Relaxed surfaces of ZnCd4Te5 (I-4)

Miller indices refer to the conventional cell with roughly a = 10.2 Å, c = 6.5 Å. A slab's termination, or an adsorbate's site, needn't be the most stable one. Unless it was free, the lattice is the bulk crystal's, which may come from another functional.

A (120) slab (20 Cd, 25 Te and 5 Zn atoms), relaxed in r2SCAN:
50
Lattice="6.4739 0 0 0 22.8432 0 0 0 23.7248" pbc="T T F"
Te 4.935 4.6 7.038
Te 4.892 22.835 7.035
Te 4.819 9.297 7.116
Te 4.778 13.58 7.086
Te 5.024 18.236 7.221
Cd 3.605 2.307 7.843
Cd 3.612 6.903 7.831
Zn 3.594 11.432 7.897
Cd 3.591 15.956 7.889
Cd 3.6 20.529 7.872
Cd 6.325 13.7 9.439
Cd 6.295 -0.002 9.48
Cd 6.292 4.53 9.509
Cd 6.323 9.192 9.494
Te 1.593 11.444 9.534
Zn 6.328 18.273 9.498
Te 1.466 6.857 9.594
Te 1.398 16.088 9.593
Te 1.398 20.461 9.573
Te 1.547 2.266 9.707
Te 4.663 0.108 11.849
Cd 3.147 16.019 11.825
Te 4.862 18.295 11.756
Cd 3.112 20.553 11.829
Zn 3.103 2.284 11.862
Te 4.663 4.46 11.876
Cd 3.112 6.859 11.895
Cd 3.147 11.393 11.9
Te 4.797 13.706 11.862
Te 4.862 9.116 11.969
Te 1.547 2.303 14.018
Te 1.398 11.324 14.132
Te 1.466 20.555 14.131
Cd 6.292 0.038 14.215
Cd 6.295 4.571 14.244
Te 1.398 6.951 14.152
Zn 6.328 9.139 14.227
Te 1.593 15.968 14.191
Cd 6.323 18.219 14.231
Cd 6.325 13.712 14.286
Cd 3.591 11.456 15.836
Zn 3.594 15.98 15.828
Cd 3.605 2.262 15.882
Cd 3.6 6.883 15.852
Cd 3.612 20.509 15.894
Te 5.024 9.176 16.504
Te 4.778 13.832 16.638
Te 4.819 18.115 16.609
Te 4.892 4.577 16.689
Te 4.935 22.812 16.686

A (312) slab (20 Cd, 25 Te and 5 Zn atoms), relaxed in r2SCAN with the first 10 atoms held:
50
Lattice="7.9157 0 0 2.6211 18.6638 0 0 0 23.7666" pbc="T T F"
Te 2.585 4.59 11.763
Te 5.282 0.926 11.876
Cd 5.301 3.757 11.859
Cd 2.616 7.424 11.889
Cd 7.878 11.201 11.851
Te 5.248 12.264 11.884
Zn 5.268 14.924 11.876
Te 2.763 15.813 11.852
Cd 2.658 18.649 11.903
Te 7.857 8.362 12.003
Te 5.151 0.807 7.031
Te 7.778 8.48 7.126
Te 5.336 11.987 7.093
Te 2.546 15.764 7.066
Te 2.43 4.52 7.242
Cd 4.905 3.432 7.88
Cd 2.204 7.209 7.877
Zn 7.554 10.936 7.903
Cd 4.939 14.618 7.877
Cd 10.196 18.41 7.856
Cd 3.991 0.031 9.475
Zn 1.354 3.747 9.511
Cd 6.682 7.495 9.531
Cd 4.035 11.242 9.481
Te 9.219 12.088 9.516
Cd 9.275 14.945 9.488
Te 1.343 1.072 9.625
Te 6.749 4.645 9.576
Te 3.992 8.409 9.626
Te 6.58 15.853 9.748
Te 6.563 15.822 14.016
Te 6.623 4.818 14.127
Te 4.107 8.377 14.128
Te 9.261 12.153 14.146
Cd 1.36 3.778 14.24
Zn 6.631 7.492 14.244
Cd 9.287 14.999 14.231
Te 1.309 0.921 14.253
Cd 4.031 11.229 14.285
Cd 6.63 18.652 14.27
Zn 10.177 18.409 15.842
Cd 4.963 3.444 15.887
Cd 2.291 7.176 15.857
Cd 7.488 10.923 15.892
Cd 4.846 14.699 15.893
Te 7.723 8.23 16.514
Te 5.33 0.794 16.626
Te 2.483 15.96 16.635
Te 2.548 4.545 16.679
Te 5.119 12.075 16.744

A (130) slab (32 Cd, 40 Te and 8 Zn atoms), relaxed in r2SCAN with the first 30 atoms held:
80
Lattice="12.9477 0 0 3.2369 16.1526 0 0 0 27.3021" pbc="T T F"
Cd 3.235 11.625 11.348
Cd 9.709 11.625 11.348
Te 4.759 13.992 11.742
Te 11.233 13.992 11.742
Zn 0 0 12.036
Zn 6.474 0 12.036
Te 1.522 2.161 12.329
Te 7.996 2.161 12.329
Cd 6.472 4.528 12.724
Cd 12.946 4.528 12.724
Te 1.715 6.754 13.106
Te 8.189 6.754 13.106
Cd 6.476 9.004 13.333
Cd 12.95 9.004 13.333
Te 8.092 11.307 13.651
Te 14.566 11.307 13.651
Cd 6.476 13.61 13.969
Cd 12.95 13.61 13.969
Te 8.189 15.859 14.197
Te 14.663 15.859 14.197
Cd 3.235 1.933 14.578
Cd 9.709 1.933 14.578
Te 4.759 4.3 14.973
Te 11.233 4.3 14.973
Zn 3.237 6.461 15.266
Zn 9.711 6.461 15.266
Te 4.759 8.622 15.56
Te 11.233 8.622 15.56
Cd 3.235 10.989 15.954
Cd 9.709 10.989 15.954
Te 11.313 14.288 6.871
Te 8.313 2.927 7.594
Te 1.874 3.023 7.578
Cd 7.167 0.405 7.938
Te 8.167 7.545 8.329
Te 1.74 7.607 8.298
Cd 12.945 1.46 8.58
Cd 6.984 5.07 8.72
Cd 13.458 5.208 8.732
Te 8.224 11.759 8.917
Te 14.67 11.814 8.978
Cd 12.585 13.688 9.181
Zn 6.976 9.564 9.418
Zn 13.469 9.606 9.394
Te 4.983 0.268 9.841
Te 11.227 0.032 9.988
Cd 9.629 2.432 10.019
Cd 6.956 13.913 10.017
Cd 3.243 2.496 10.061
Te 11.3 4.767 10.427
Te 4.812 4.828 10.452
Cd 9.679 7.127 10.663
Cd 3.183 7.158 10.674
Te 4.942 9.369 11.01
Te 11.424 9.356 10.986
Te 11.444 13.232 16.323
Te 4.922 13.272 16.287
Cd 9.681 15.43 16.619
Cd 3.184 15.521 16.64
Te 8.059 1.619 16.862
Te 1.589 1.71 16.875
Cd 6.479 3.944 17.236
Cd 12.872 4.061 17.278
Te 1.53 6.449 17.324
Cd 6.959 8.674 17.279
Te 8.221 6.172 17.461
Zn 6.95 12.998 17.859
Zn 13.5 13.074 17.928
Cd 12.58 8.986 18.12
Te 14.678 10.842 18.333
Te 8.219 10.827 18.383
Cd 3.749 1.229 18.556
Cd 10.235 1.433 18.592
Cd 3.239 4.986 18.71
Te 8.197 14.969 18.979
Te 14.659 15.117 18.995
Cd 10.411 6.087 19.358
Te 5.105 3.411 19.719
Te 11.566 3.576 19.711
Te 11.266 8.383 20.408

A (211) slab (12 Cd, 15 Te and 3 Zn atoms), relaxed in r2SCAN with the first 10 atoms held:
30
Lattice="7.9157 0 0 3.9448 11.4329 0 0 0 24.8615" pbc="T T F"
Te 6.533 5.03 10.923
Cd 9.209 4.087 10.999
Te 1.261 1.286 11.442
Cd 3.977 0.489 11.703
Te 7.903 9.151 12.285
Cd 10.573 8.234 12.5
Te 2.763 5.446 13.017
Zn 5.268 4.579 13.218
Te 5.248 1.976 13.759
Cd 7.878 0.927 13.939
Te 1.12 0.601 7.036
Te 7.77 8.056 7.597
Cd 7.313 10.791 7.809
Te 2.391 4.495 8.414
Cd 10.189 7.251 8.661
Zn 0.087 0.114 9.272
Te 5.383 0.817 9.273
Cd 4.779 3.529 9.308
Cd 6.553 7.783 10.082
Te 3.956 8.922 10.108
Cd 6.637 8.747 14.739
Te 3.866 9.565 14.719
Te 6.731 5.861 15.043
Cd 9.46 4.747 15.491
Cd 3.545 0.971 15.71
Te 1.118 2.131 16.282
Zn 10.001 8.799 16.429
Cd 4.655 6.183 16.643
Te 7.805 9.964 17.012
Te 2.272 6.517 17.711
